Relaxed crystal structures

BaAuSb2 (P21/m), relaxed in r2SCAN:
{"group": "P2_1/m", "cell": {"a": 4.96, "b": 4.548, "c": 11.212, "beta": 89.35}, "sites": [["Ba", "2e", 0.2977, 0.25, 0.2461], ["Au", "2e", 0.6879, 0.25, 0.5023], ["Sb", "2e", 0.8141, 0.25, 0.0131], ["Sb", "2e", 0.1747, 0.25, 0.6246]]}

La3Sb2Te4 (Pmmn), relaxed in r2SCAN:
{"group": "Pmmn", "origin": 2, "cell": {"a": 13.433, "b": 4.454, "c": 9.588}, "sites": [["La", "2a", 0.25, 0.25, 0.2742], ["La", "4f", 0.5829, 0.25, 0.2787], ["Te", "2a", 0.25, 0.25, 0.6285], ["Te", "4f", 0.5843, 0.25, 0.6295], ["Te", "2b", 0.25, 0.75, -0.0011], ["Sb", "4f", 0.424, 0.25, 0.0001]]}

La3AuSb2Te3 (Pmmn), relaxed in r2SCAN:
{"group": "Pmmn", "origin": 2, "cell": {"a": 13.173, "b": 4.382, "c": 9.568}, "sites": [["La", "2a", 0.25, 0.25, 0.2717], ["La", "4f", 0.581, 0.25, 0.2743], ["Te", "2a", 0.25, 0.25, 0.6353], ["Te", "4f", 0.5861, 0.25, 0.628], ["Au", "2b", 0.25, 0.75, 0.0008], ["Sb", "4f", 0.4161, 0.25, -0.0002]]}

La3Sb2Te4 (P21/m), no spin, relaxed in r2SCAN:
{"group": "P2_1/m", "cell": {"a": 13.434, "b": 4.461, "c": 9.584, "beta": 89.94}, "sites": [["La", "2e", 0.2518, 0.25, 0.2796], ["La", "2e", 0.5828, 0.25, 0.2788], ["La", "2e", 0.9159, 0.25, 0.2729], ["Te", "2e", 0.2484, 0.25, 0.6301], ["Te", "2e", 0.5835, 0.25, 0.6273], ["Te", "2e", 0.9181, 0.25, 0.6305], ["Te", "2e", 0.0945, 0.25, -0.0003], ["Sb", "2e", 0.4171, 0.25, 0.0013], ["Sb", "2e", 0.7389, 0.25, -0.0016]]}

La6Sb4Te7 (Pmm2), relaxed in r2SCAN:
{"group": "Pmm2", "cell": {"a": 13.44, "b": 4.422, "c": 9.571}, "sites": [["La", "1a", 0, 0, 0.268], ["La", "1d", 0.5, 0.5, 0.7179], ["La", "2e", 0.3284, 0, 0.2864], ["La", "2f", 0.1654, 0.5, 0.7295], ["Te", "1a", 0, 0, 0.6311], ["Te", "1d", 0.5, 0.5, 0.3659], ["Te", "2e", 0.3355, 0, 0.6356], ["Te", "2f", 0.1642, 0.5, 0.3757], ["Te", "1b", 0, 0.5, 0.0029], ["Sb", "2e", 0.1887, 0, 0.0033], ["Sb", "2f", 0.3361, 0.5, 0.0003]]}

La6Sb5Te7 (Pmm2), no spin, relaxed in r2SCAN:
{"group": "Pmm2", "cell": {"a": 4.434, "b": 13.311, "c": 9.678}, "sites": [["La", "1a", 0, 0, 0], ["La", "1d", 0.5, 0.5, 0.4465], ["La", "2g", 0, 0.334, 0.0037], ["La", "2h", 0.5, 0.1677, 0.4468], ["Sb", "1b", 0, 0.5, 0.725], ["Sb", "2g", 0, 0.1751, 0.7244], ["Sb", "2h", 0.5, 0.3344, 0.7246], ["Te", "1a", 0, 0, 0.3536], ["Te", "1c", 0.5, 0, 0.7247], ["Te", "1d", 0.5, 0.5, 0.0979], ["Te", "2g", 0, 0.3331, 0.3521], ["Te", "2h", 0.5, 0.1654, 0.0961]]}
